Relaxed structures from a DFT study of Cl substituting for Sc at the Σ5 (210)[001] symmetric tilt grain boundary in L12 Al3Sc

They can include metastable forms and reference structures, such as a clean host or a free molecule. Learned potentials proposed many of the starting structures, and made any amorphous part.

A periodic cell (Al126ClSc41), relaxed in r2SCAN with the first 24 atoms held:
168
Lattice="12.2598 0 0 0 9.1379 0 0 0 26.415" pbc="T T T"
Al 2.043 1.541 0.216
Al 6.13 1.541 0.216
Al 10.217 1.541 0.216
Sc 0 8.482 0.871
Sc 4.087 8.482 0.871
Sc 8.173 8.482 0.871
Al 2.043 4.019 1.262
Al 6.13 4.019 1.262
Al 10.217 4.019 1.262
Al 0 2.273 1.929
Al 4.087 2.273 1.929
Al 8.173 2.273 1.929
Al 0 6.841 24.487
Al 4.087 6.841 24.487
Al 8.173 6.841 24.487
Al 2.043 8.588 25.153
Al 6.13 8.588 25.153
Al 10.217 8.588 25.153
Sc 0 3.913 25.544
Sc 4.087 3.913 25.544
Sc 8.173 3.913 25.544
Al 2.043 6.11 26.199
Al 6.13 6.11 26.199
Al 10.217 6.11 26.199
Al 2.045 6.931 2.254
Al 6.131 6.931 2.254
Al 10.219 6.93 2.253
Al 2.044 0.466 2.86
Al 6.13 0.467 2.864
Al 10.216 0.466 2.861
Sc 0.001 5.035 2.971
Sc 4.088 5.036 2.966
Sc 8.171 5.035 2.966
Al 0 7.805 3.829
Al 4.084 7.803 3.828
Al 8.174 7.802 3.826
Al 2.043 3.208 3.881
Al 6.128 3.206 3.884
Al 10.213 3.208 3.879
Sc -0.001 1.396 4.742
Sc 8.183 1.391 4.75
Sc 4.074 1.391 4.751
Al 2.046 5.94 4.81
Al 6.129 5.934 4.809
Al 10.212 5.938 4.809
Al 6.129 8.699 5.645
Al 4.084 4.122 5.698
Al 8.172 4.123 5.697
Al 12.259 4.121 5.698
Al 2.034 8.696 5.665
Al 10.225 8.695 5.665
Al 2.036 2.294 6.604
Al 6.128 2.292 6.592
Al 10.221 2.295 6.604
Sc 0 6.866 6.589
Sc 4.088 6.864 6.603
Sc 8.17 6.865 6.602
Al 4.078 0.472 7.499
Al 8.18 0.471 7.497
Al 6.129 5.026 7.544
Al 0 0.454 7.577
Al 2.035 5.052 7.555
Al 10.223 5.052 7.554
Sc 4.086 3.202 8.444
Sc 8.172 3.203 8.442
Sc 12.258 3.217 8.419
Al 2.003 7.81 8.446
Al 6.128 7.786 8.387
Al 10.254 7.81 8.444
Al 2.02 1.376 9.319
Al 6.129 1.391 9.309
Al 10.237 1.375 9.317
Al 4.098 5.921 9.375
Al 8.159 5.92 9.375
Al 12.258 5.99 9.384
Sc 4.12 8.692 10.219
Sc 8.136 8.691 10.215
Al 2.036 4.128 10.323
Al 6.129 4.104 10.328
Al 10.22 4.129 10.322
Al 2.077 6.785 10.93
Al 10.175 6.785 10.929
Al 6.128 6.761 10.961
Al 12.258 2.435 11.182
Al 4.104 2.318 11.256
Al 8.153 2.318 11.253
Cl 12.255 8.645 11.541
Al 2.105 0.573 11.864
Al 6.13 0.571 11.944
Al 10.149 0.571 11.864
Sc 4.088 5.154 12.321
Sc 8.171 5.153 12.318
Sc 12.258 5.253 12.358
Al 1.972 2.998 12.967
Al 6.127 3.031 12.992
Al 10.281 2.997 12.966
Al 6.13 7.609 13.42
Al 2.204 7.577 13.45
Al 10.055 7.577 13.453
Sc 4.085 0.71 14.066
Sc 8.175 0.706 14.07
Sc 12.257 0.67 14.071
Al 2.068 5.103 14.47
Al 6.131 5.127 14.468
Al 10.191 5.101 14.471
Al -0.001 6.874 15.079
Al 4.107 6.858 15.152
Al 8.149 6.858 15.152
Al 2.036 2.229 15.454
Al 6.129 2.223 15.473
Al 10.224 2.228 15.453
Al 2.047 8.687 16.063
Al 6.131 8.686 16.065
Al 10.215 8.687 16.062
Sc -0.001 4.124 16.165
Sc 4.097 4.109 16.2
Sc 8.161 4.108 16.2
Al 4.079 1.344 17.035
Al 8.18 1.343 17.035
Al -0.001 1.351 17.036
Al 2.048 5.947 17.075
Al 6.13 5.938 17.11
Al 10.213 5.945 17.077
Sc -0.001 7.751 17.934
Al 2.038 3.215 18.019
Al 6.13 3.212 18.032
Al 10.22 3.215 18.019
Sc 4.089 7.757 17.96
Sc 8.17 7.757 17.961
Al 2.038 0.456 18.854
Al 6.13 0.457 18.857
Al 10.221 0.454 18.856
Al -0.001 5.03 18.907
Al 4.083 5.031 18.919
Al 8.175 5.03 18.919
Sc -0.001 2.289 19.815
Sc 4.083 2.286 19.812
Sc 8.175 2.286 19.812
Al 2.04 6.855 19.806
Al 6.129 6.859 19.818
Al 10.218 6.854 19.807
Al -0.001 8.681 20.7
Al 4.085 8.682 20.71
Al 8.173 8.682 20.71
Al 2.041 4.117 20.767
Al 6.129 4.118 20.771
Al 10.216 4.117 20.767
Al 2.042 1.359 21.602
Al 6.129 1.358 21.604
Al 10.216 1.358 21.603
Sc -0.001 5.955 21.669
Sc 4.084 5.956 21.672
Sc 8.174 5.956 21.671
Al 2.041 7.768 22.531
Al 6.128 7.77 22.533
Al 10.215 7.769 22.531
Al 4.084 3.225 22.588
Al 8.174 3.225 22.588
Al 12.258 3.224 22.587
Sc 0 0.455 23.437
Sc 4.085 0.456 23.441
Sc 8.174 0.456 23.441
Al 2.039 5.028 23.553
Al 6.127 5.029 23.554
Al 10.214 5.028 23.553
Al 2.041 2.355 24.162
Al 6.129 2.355 24.161
Al 10.216 2.355 24.161

A periodic cell (Al126ClSc41), relaxed in r2SCAN with the first 24 atoms held:
168
Lattice="12.2598 0 0 0 9.1379 0 0 0 26.415" pbc="T T T"
Al 2.043 1.541 0.216
Al 6.13 1.541 0.216
Al 10.217 1.541 0.216
Sc 0 8.482 0.871
Sc 4.087 8.482 0.871
Sc 8.173 8.482 0.871
Al 2.043 4.019 1.262
Al 6.13 4.019 1.262
Al 10.217 4.019 1.262
Al 0 2.273 1.929
Al 4.087 2.273 1.929
Al 8.173 2.273 1.929
Al 0 6.841 24.487
Al 4.087 6.841 24.487
Al 8.173 6.841 24.487
Al 2.043 8.588 25.153
Al 6.13 8.588 25.153
Al 10.217 8.588 25.153
Sc 0 3.913 25.544
Sc 4.087 3.913 25.544
Sc 8.173 3.913 25.544
Al 2.043 6.11 26.199
Al 6.13 6.11 26.199
Al 10.217 6.11 26.199
Al 2.043 6.91 2.257
Al 6.133 6.911 2.257
Al 10.22 6.91 2.257
Al 2.043 0.447 2.862
Al 6.131 0.448 2.86
Al 10.218 0.447 2.863
Sc 0 5.011 2.983
Sc 4.087 5.014 2.976
Sc 8.174 5.014 2.977
Al -0.001 7.773 3.834
Al 4.084 7.775 3.832
Al 8.176 7.776 3.833
Al 2.042 3.18 3.882
Al 6.128 3.18 3.88
Al 10.214 3.181 3.883
Sc 4.085 1.363 4.744
Sc 8.173 1.363 4.745
Sc 12.258 1.361 4.748
Al 2.042 5.901 4.818
Al 6.129 5.904 4.817
Al 10.217 5.901 4.818
Al -0.001 4.08 5.715
Al 4.082 4.085 5.705
Al 8.174 4.085 5.706
Al 2.042 8.655 5.66
Al 6.128 8.658 5.651
Al 10.216 8.656 5.659
Al 2.042 2.252 6.601
Al 6.129 2.256 6.596
Al 10.216 2.252 6.602
Sc -0.001 6.817 6.614
Sc 4.078 6.819 6.612
Sc 8.18 6.819 6.613
Al -0.001 0.414 7.504
Al 4.076 0.421 7.498
Al 8.183 0.422 7.499
Al 2.036 4.974 7.562
Al 6.13 5 7.562
Al 10.223 4.974 7.564
Sc 4.091 3.146 8.447
Sc 8.167 3.147 8.447
Al 2.034 7.725 8.427
Al 6.129 7.749 8.39
Al 10.223 7.727 8.427
Sc 0 3.134 8.464
Al 2.037 1.323 9.305
Al 6.13 1.322 9.295
Al 10.222 1.325 9.307
Al 4.059 5.879 9.394
Al 8.198 5.878 9.393
Al -0.001 5.838 9.458
Sc 4.069 8.637 10.235
Sc 8.187 8.638 10.235
Sc 12.258 8.632 10.238
Al 6.128 4.085 10.318
Al 2.038 4.049 10.377
Al 10.218 4.05 10.378
Al 6.127 6.774 10.93
Al 1.98 6.688 11.059
Al 10.275 6.687 11.057
Al 4.138 2.254 11.231
Al 8.12 2.255 11.232
Al -0.001 2.26 11.266
Al 6.129 0.532 11.908
Al 2.033 0.593 11.926
Al 10.226 0.596 11.926
Sc 4.152 5.206 12.309
Sc 8.106 5.206 12.309
Al 2.302 2.999 13.004
Al 6.127 3.016 12.992
Al 9.953 3.001 13.005
Cl 0 4.673 13.357
Al 6.13 7.62 13.406
Al 2.106 7.75 13.478
Al 10.152 7.752 13.477
Sc 4.135 0.716 14.078
Sc 8.122 0.717 14.077
Sc 12.259 0.747 14.063
Al 2.09 5.307 14.363
Al 10.167 5.31 14.363
Al 6.129 5.155 14.463
Al 4.136 6.962 15.148
Al 8.121 6.962 15.148
Al 12.257 7.108 15.207
Al 2.029 2.263 15.463
Al 6.13 2.28 15.479
Al 10.229 2.262 15.464
Sc 4.052 4.184 16.133
Sc 8.206 4.184 16.134
Sc 12.258 4.212 16.135
Al 6.13 8.739 16.082
Al 2.046 8.78 16.107
Al 10.213 8.78 16.106
Al -0.001 1.435 17.049
Al 4.08 1.416 17.035
Al 8.175 1.415 17.036
Al 2.019 6.019 17.055
Al 6.13 5.993 17.075
Al 10.238 6.019 17.055
Al 2.035 3.287 18.005
Al 6.129 3.282 18.01
Al 10.224 3.289 18.007
Sc 4.081 7.811 17.959
Sc 8.174 7.811 17.96
Sc 12.258 7.845 18.006
Al 6.129 0.509 18.849
Al 2.045 0.523 18.865
Al 10.213 0.523 18.865
Al 4.075 5.076 18.894
Al 8.181 5.077 18.895
Al 12.257 5.096 18.895
Sc 4.084 2.337 19.807
Sc 8.173 2.337 19.808
Sc 12.259 2.347 19.813
Al 2.043 6.899 19.812
Al 6.128 6.894 19.803
Al 10.212 6.899 19.811
Al -0.001 8.732 20.722
Al 4.088 8.725 20.71
Al 8.17 8.725 20.71
Al 2.043 4.163 20.758
Al 6.128 4.155 20.756
Al 10.213 4.163 20.759
Al 2.044 1.4 21.607
Al 6.128 1.393 21.601
Al 10.214 1.401 21.607
Sc 4.087 5.986 21.662
Sc 8.17 5.986 21.662
Sc 12.258 5.992 21.666
Al 2.042 7.798 22.532
Al 6.127 7.796 22.53
Al 10.212 7.799 22.532
Al -0.001 3.258 22.587
Al 4.086 3.252 22.584
Al 8.172 3.253 22.585
Sc 4.088 0.477 23.448
Sc 8.171 0.477 23.448
Sc 0 0.482 23.45
Al 6.127 5.047 23.55
Al 2.042 5.05 23.551
Al 10.212 5.049 23.551
Al 2.043 2.376 24.162
Al 6.129 2.373 24.16
Al 10.215 2.376 24.162

A periodic cell (Al126ClSc41), relaxed in r2SCAN with the first 24 atoms held:
168
Lattice="12.2598 0 0 0 9.1379 0 0 0 26.415" pbc="T T T"
Al 2.043 1.541 0.216
Al 6.13 1.541 0.216
Al 10.217 1.541 0.216
Sc 0 8.482 0.871
Sc 4.087 8.482 0.871
Sc 8.173 8.482 0.871
Al 2.043 4.019 1.262
Al 6.13 4.019 1.262
Al 10.217 4.019 1.262
Al 0 2.273 1.929
Al 4.087 2.273 1.929
Al 8.173 2.273 1.929
Al 0 6.841 24.487
Al 4.087 6.841 24.487
Al 8.173 6.841 24.487
Al 2.043 8.588 25.153
Al 6.13 8.588 25.153
Al 10.217 8.588 25.153
Sc 0 3.913 25.544
Sc 4.087 3.913 25.544
Sc 8.173 3.913 25.544
Al 2.043 6.11 26.199
Al 6.13 6.11 26.199
Al 10.217 6.11 26.199
Al 2.042 6.926 2.259
Al 6.132 6.927 2.258
Al 10.221 6.927 2.259
Al 2.043 0.464 2.869
Al 6.131 0.464 2.864
Al 10.218 0.464 2.869
Sc 0.001 5.028 2.982
Sc 4.086 5.031 2.972
Sc 8.174 5.03 2.973
Al -0.001 7.796 3.84
Al 4.084 7.798 3.837
Al 8.177 7.798 3.837
Al 2.04 3.199 3.889
Al 6.129 3.199 3.883
Al 10.217 3.2 3.889
Sc -0.001 1.383 4.767
Sc 4.08 1.385 4.762
Sc 8.178 1.385 4.762
Al 2.041 5.929 4.822
Al 6.13 5.936 4.817
Al 10.221 5.929 4.822
Al 0 4.109 5.72
Al 4.081 4.12 5.698
Al 8.177 4.12 5.699
Al 2.036 8.686 5.686
Al 6.129 8.689 5.664
Al 10.224 8.687 5.686
Al 2.036 2.279 6.623
Al 6.13 2.278 6.599
Al 10.223 2.279 6.622
Sc 0 6.855 6.614
Sc 4.069 6.861 6.612
Sc 8.192 6.861 6.613
Al 4.061 0.451 7.536
Al 8.199 0.451 7.534
Al 0.002 0.444 7.573
Al 2.035 5.016 7.576
Al 10.226 5.016 7.577
Al 6.131 5.058 7.55
Sc 4.102 3.193 8.417
Sc 8.16 3.194 8.417
Al 6.129 7.822 8.386
Sc 0 3.178 8.478
Al 2.005 7.78 8.475
Al 10.256 7.782 8.474
Al 6.131 1.347 9.3
Al 2.033 1.379 9.382
Al 10.23 1.375 9.377
Al 0 5.881 9.424
Al 4.062 5.939 9.375
Al 8.2 5.937 9.376
Al 6.132 4.199 10.28
Sc 3.998 8.69 10.336
Sc 8.257 8.689 10.327
Al 2.106 4.075 10.381
Al 10.154 4.074 10.387
Sc 0.003 8.71 10.464
Al 6.131 6.905 10.88
Al 1.952 6.635 11.024
Al 10.304 6.64 11.023
Al 4.215 2.344 11.138
Al 8.048 2.337 11.137
Al 12.256 2.419 11.253
Al 6.129 0.586 11.936
Al 2.077 0.994 12.145
Al 10.187 0.966 12.124
Sc 4.225 5.491 12.327
Sc 8.039 5.483 12.332
Al 6.146 3.09 12.968
Cl 0.012 4.253 13.227
Al 9.108 3.141 13.337
Al 2.091 7.797 13.322
Al 10.159 7.794 13.328
Al 3.231 3.146 13.371
Al 6.132 7.625 13.396
Sc 4.184 0.574 14.178
Sc 8.073 0.587 14.173
Sc 12.252 0.583 14.182
Al 2.006 5.299 14.245
Al 10.25 5.31 14.255
Al 6.123 5.168 14.49
Al 4.095 6.921 15.135
Al 8.158 6.921 15.137
Al 12.257 6.989 15.131
Al 2.039 2.175 15.434
Al 10.215 2.173 15.448
Al 6.123 2.248 15.473
Sc 4.023 4.139 16.089
Sc 8.229 4.135 16.078
Sc 12.257 4.145 16.088
Al 2.052 8.701 16.082
Al 6.129 8.681 16.116
Al 10.203 8.697 16.081
Al 0 1.387 17.037
Al 2.018 5.96 17.029
Al 10.234 5.96 17.031
Al 4.084 1.373 17.063
Al 8.164 1.374 17.061
Al 6.129 5.947 17.078
Sc 12.256 7.797 17.949
Al 2.038 3.24 17.98
Al 6.128 3.238 18
Al 10.216 3.244 17.981
Sc 4.077 7.768 17.952
Sc 8.175 7.769 17.953
Al 2.045 0.481 18.853
Al 6.127 0.473 18.858
Al 10.21 0.481 18.852
Al 4.069 5.036 18.876
Al 8.183 5.035 18.874
Al 12.256 5.054 18.874
Sc 4.081 2.308 19.813
Sc 8.173 2.308 19.814
Sc 12.257 2.313 19.791
Al 2.037 6.862 19.793
Al 6.126 6.858 19.797
Al 10.216 6.862 19.792
Al 2.038 4.134 20.746
Al 6.127 4.127 20.749
Al 10.216 4.134 20.747
Al 4.082 8.692 20.704
Al 8.174 8.692 20.703
Al 12.258 8.698 20.699
Al 2.039 1.375 21.596
Al 6.127 1.368 21.599
Al 10.217 1.375 21.596
Sc 4.085 5.96 21.653
Sc 8.17 5.96 21.652
Sc 12.257 5.966 21.655
Al 2.041 7.776 22.526
Al 6.127 7.772 22.53
Al 10.213 7.776 22.527
Al -0.001 3.237 22.576
Al 4.086 3.234 22.581
Al 8.172 3.235 22.582
Sc -0.001 0.465 23.435
Sc 4.086 0.462 23.438
Sc 8.172 0.463 23.437
Al 2.04 5.036 23.546
Al 6.127 5.034 23.548
Al 10.213 5.036 23.547
Al 2.041 2.361 24.158
Al 6.129 2.36 24.157
Al 10.217 2.362 24.158

A periodic cell (Al126ClSc41), relaxed in r2SCAN with the first 24 atoms held:
168
Lattice="12.2598 0 0 0 9.1379 0 0 0 26.415" pbc="T T T"
Al 2.043 1.541 0.216
Al 6.13 1.541 0.216
Al 10.217 1.541 0.216
Sc 0 8.482 0.871
Sc 4.087 8.482 0.871
Sc 8.173 8.482 0.871
Al 2.043 4.019 1.262
Al 6.13 4.019 1.262
Al 10.217 4.019 1.262
Al 0 2.273 1.929
Al 4.087 2.273 1.929
Al 8.173 2.273 1.929
Al 0 6.841 24.487
Al 4.087 6.841 24.487
Al 8.173 6.841 24.487
Al 2.043 8.588 25.153
Al 6.13 8.588 25.153
Al 10.217 8.588 25.153
Sc 0 3.913 25.544
Sc 4.087 3.913 25.544
Sc 8.173 3.913 25.544
Al 2.043 6.11 26.199
Al 6.13 6.11 26.199
Al 10.217 6.11 26.199
Al 2.05 6.916 2.25
Al 10.213 6.915 2.249
Al 6.132 6.916 2.254
Al 2.048 0.452 2.858
Al 6.13 0.45 2.86
Al 10.213 0.452 2.859
Sc 0.001 5.018 2.966
Sc 4.09 5.018 2.97
Sc 8.171 5.017 2.969
Al -0.001 7.781 3.811
Al 4.089 7.781 3.829
Al 8.171 7.78 3.829
Al 2.044 3.181 3.873
Al 6.128 3.183 3.879
Al 10.212 3.18 3.872
Sc 4.091 1.365 4.748
Sc 8.166 1.365 4.748
Sc 12.258 1.36 4.741
Al 2.051 5.902 4.797
Al 6.13 5.911 4.816
Al 10.209 5.902 4.796
Al 2.047 8.665 5.644
Al 10.211 8.665 5.645
Al 4.085 4.089 5.698
Al 8.172 4.089 5.698
Al 12.258 4.077 5.679
Al 6.129 8.662 5.66
Sc -0.001 6.831 6.539
Al 2.046 2.251 6.591
Al 6.128 2.257 6.604
Al 10.211 2.251 6.591
Sc 4.077 6.829 6.607
Sc 8.182 6.83 6.607
Al -0.001 0.41 7.5
Al 4.078 0.424 7.513
Al 8.182 0.425 7.513
Al 2.044 4.975 7.517
Al 10.216 4.974 7.517
Al 6.13 5.005 7.554
Sc 4.095 3.149 8.443
Sc 8.163 3.15 8.442
Sc 12.259 3.132 8.424
Al 2.016 7.726 8.419
Al 10.241 7.727 8.418
Al 6.129 7.753 8.411
Al 12.258 5.827 9.234
Al 2.035 1.336 9.311
Al 6.129 1.337 9.328
Al 10.224 1.337 9.313
Al 4.126 5.873 9.364
Al 8.131 5.872 9.365
Sc 12.258 8.636 10.24
Al 2.033 4.074 10.31
Al 6.128 4.085 10.334
Al 10.221 4.076 10.309
Sc 4.052 8.654 10.271
Sc 8.205 8.654 10.272
Al 2.102 6.671 10.966
Al 10.155 6.671 10.964
Al 6.126 6.779 10.967
Al 12.258 2.31 11.248
Al 4.08 2.297 11.28
Al 8.178 2.296 11.281
Al 6.129 0.571 11.93
Al 2.017 0.627 11.961
Al 10.24 0.626 11.961
Cl 12.258 6.505 12.036
Sc 4.119 5.186 12.33
Sc 8.139 5.19 12.33
Al 6.128 3.041 12.999
Al 2.009 3.105 12.998
Al 10.24 3.105 12.998
Al 6.13 7.648 13.435
Al 2.282 7.758 13.496
Al 9.98 7.755 13.495
Sc 4.141 0.802 14.1
Sc 8.116 0.797 14.102
Sc 12.258 0.761 14.084
Al 2.02 5.28 14.407
Al 10.241 5.28 14.407
Al 6.131 5.162 14.481
Al -0.001 6.986 15.139
Al 4.137 6.938 15.193
Al 8.122 6.936 15.193
Al 2.04 2.278 15.464
Al 6.13 2.312 15.499
Al 10.22 2.278 15.465
Al 2.054 8.761 16.096
Al 6.131 8.758 16.108
Al 10.208 8.762 16.095
Sc 0 4.196 16.154
Sc 4.078 4.184 16.19
Sc 8.181 4.184 16.191
Al -0.001 1.408 17.041
Al 4.081 1.413 17.056
Al 8.178 1.413 17.056
Al 2.038 6.012 17.085
Al 6.132 6.002 17.111
Al 10.223 6.011 17.085
Al 2.035 3.277 18.016
Al 6.13 3.29 18.041
Al 10.223 3.277 18.017
Sc -0.001 7.818 17.987
Sc 4.09 7.816 17.987
Sc 8.169 7.816 17.987
Al 2.042 0.514 18.867
Al 6.13 0.514 18.874
Al 10.218 0.515 18.866
Al -0.001 5.081 18.913
Al 4.076 5.082 18.922
Al 8.181 5.082 18.921
Sc -0.001 2.337 19.816
Sc 4.083 2.337 19.819
Sc 8.176 2.337 19.82
Al 2.041 6.899 19.82
Al 6.129 6.9 19.826
Al 10.216 6.897 19.82
Al 0 8.726 20.721
Al 4.087 8.726 20.725
Al 8.172 8.726 20.725
Al 2.04 4.158 20.771
Al 6.129 4.158 20.775
Al 10.217 4.158 20.772
Al 2.041 1.395 21.611
Al 6.129 1.395 21.613
Al 10.217 1.396 21.611
Sc -0.001 5.989 21.673
Sc 4.084 5.988 21.676
Sc 8.173 5.988 21.676
Al 2.041 7.798 22.536
Al 6.128 7.797 22.539
Al 10.215 7.798 22.537
Al -0.001 3.252 22.591
Al 4.085 3.252 22.592
Al 8.174 3.253 22.592
Sc 0 0.478 23.455
Sc 4.086 0.479 23.455
Sc 8.174 0.48 23.455
Al 2.039 5.048 23.555
Al 6.128 5.048 23.556
Al 10.215 5.048 23.556
Al 2.042 2.376 24.165
Al 6.129 2.376 24.164
Al 10.217 2.376 24.165

A periodic cell (Al126ClSc41), relaxed in r2SCAN with the first 24 atoms held:
168
Lattice="12.2598 0 0 0 9.1379 0 0 0 26.415" pbc="T T T"
Al 2.043 1.541 0.216
Al 6.13 1.541 0.216
Al 10.217 1.541 0.216
Sc 0 8.482 0.871
Sc 4.087 8.482 0.871
Sc 8.173 8.482 0.871
Al 2.043 4.019 1.262
Al 6.13 4.019 1.262
Al 10.217 4.019 1.262
Al 0 2.273 1.929
Al 4.087 2.273 1.929
Al 8.173 2.273 1.929
Al 0 6.841 24.487
Al 4.087 6.841 24.487
Al 8.173 6.841 24.487
Al 2.043 8.588 25.153
Al 6.13 8.588 25.153
Al 10.217 8.588 25.153
Sc 0 3.913 25.544
Sc 4.087 3.913 25.544
Sc 8.173 3.913 25.544
Al 2.043 6.11 26.199
Al 6.13 6.11 26.199
Al 10.217 6.11 26.199
Al 2.048 6.921 2.255
Al 6.131 6.92 2.254
Al 10.219 6.92 2.253
Al 2.046 0.456 2.861
Al 6.129 0.457 2.866
Al 10.218 0.455 2.859
Sc 0.003 5.024 2.976
Sc 4.089 5.024 2.973
Sc 8.172 5.024 2.972
Al 0.001 7.79 3.826
Al 4.087 7.789 3.829
Al 8.173 7.79 3.825
Al 2.044 3.192 3.881
Al 6.129 3.19 3.885
Al 10.216 3.192 3.879
Sc 0.002 1.376 4.742
Sc 8.185 1.374 4.748
Sc 4.074 1.373 4.76
Al 2.048 5.919 4.811
Al 6.129 5.919 4.811
Al 10.214 5.919 4.807
Al 0.001 4.093 5.703
Al 4.083 4.101 5.704
Al 8.176 4.098 5.701
Al 2.035 8.671 5.661
Al 6.13 8.681 5.651
Al 10.229 8.671 5.655
Al 2.031 2.269 6.611
Al 6.131 2.27 6.599
Al 10.229 2.267 6.608
Sc 0.002 6.836 6.579
Sc 4.085 6.843 6.599
Sc 8.174 6.846 6.589
Al 4.07 0.442 7.513
Al 8.193 0.448 7.49
Al 6.128 4.999 7.539
Al 10.229 5.015 7.55
Al 0.002 0.417 7.574
Al 2.035 5.02 7.563
Sc 0 3.176 8.444
Al 1.995 7.777 8.442
Al 6.122 7.753 8.388
Al 10.273 7.773 8.44
Sc 4.072 3.176 8.454
Sc 8.188 3.169 8.454
Al 1.988 1.315 9.34
Al 6.12 1.364 9.302
Al 8.132 5.889 9.318
Al 10.288 1.303 9.364
Al 0.016 5.938 9.36
Al 4.106 5.904 9.375
Sc 8.17 8.681 10.184
Al 2.033 4.07 10.338
Al 6.111 4.087 10.305
Al 10.254 4.061 10.336
Sc 4.109 8.655 10.253
Al 10.16 6.719 10.909
Al 2.068 6.776 10.928
Al 6.174 6.779 11
Al 8.154 2.298 11.243
Al 4.075 2.275 11.266
Al 12.254 2.274 11.27
Al 6.153 0.538 11.923
Al 2.043 0.561 11.886
Al 10.153 0.596 11.967
Cl 11.895 8 12.074
Sc 8.14 5.008 12.208
Sc 0.055 5.131 12.265
Sc 4.102 5.16 12.302
Al 8.688 7.689 12.846
Al 2.015 3.027 13.013
Al 6.085 3.017 12.994
Al 10.272 3.108 13.118
Al 2.288 7.66 13.467
Al 6.017 7.656 13.486
Sc 0.069 0.775 14.065
Sc 4.122 0.792 14.079
Sc 8.079 0.93 14.081
Al 10.16 5.539 14.253
Al 2.069 5.182 14.441
Al 6.117 5.151 14.451
Al 0.066 6.934 15.146
Al 4.112 6.901 15.212
Al 8.061 6.943 15.231
Al 10.235 2.151 15.504
Al 2.059 2.274 15.483
Al 6.094 2.318 15.506
Al 10.217 8.654 15.948
Sc 8.221 4.149 16.097
Sc 12.206 4.153 16.059
Al 2.058 8.738 16.089
Al 6.099 8.769 16.116
Sc 4.077 4.166 16.212
Al 0.02 1.378 17.038
Al 8.161 1.391 17.046
Al 10.22 5.99 17.032
Al 4.074 1.391 17.067
Al 2.014 5.983 17.067
Al 6.133 5.975 17.099
Al 2.017 3.261 18.015
Al 6.141 3.271 18.035
Al 10.224 3.262 17.992
Sc 4.084 7.789 17.986
Sc 8.174 7.804 17.966
Sc 12.252 7.789 17.964
Al 10.22 0.496 18.826
Al 2.038 0.488 18.869
Al 6.127 0.499 18.872
Al 4.08 5.062 18.925
Al 8.186 5.063 18.882
Al 12.246 5.051 18.883
Sc 4.079 2.324 19.821
Sc 8.179 2.321 19.808
Sc 12.254 2.314 19.814
Al 2.03 6.879 19.809
Al 6.134 6.883 19.815
Al 10.216 6.881 19.799
Al 4.083 8.711 20.722
Al 8.175 8.712 20.713
Al 12.255 8.706 20.707
Al 2.032 4.143 20.763
Al 6.132 4.145 20.766
Al 10.217 4.144 20.754
Al 2.039 1.38 21.607
Al 6.13 1.383 21.607
Al 10.214 1.381 21.599
Sc 4.081 5.976 21.668
Sc 8.177 5.977 21.661
Sc 12.254 5.976 21.665
Al 2.037 7.787 22.532
Al 6.129 7.787 22.531
Al 10.213 7.786 22.53
Al 4.084 3.244 22.59
Al 8.174 3.245 22.584
Al 12.256 3.242 22.586
Sc 8.174 0.472 23.446
Sc 12.257 0.469 23.444
Sc 4.085 0.472 23.45
Al 2.037 5.042 23.553
Al 6.128 5.042 23.552
Al 10.213 5.043 23.551
Al 2.04 2.369 24.162
Al 6.13 2.369 24.162
Al 10.215 2.369 24.16
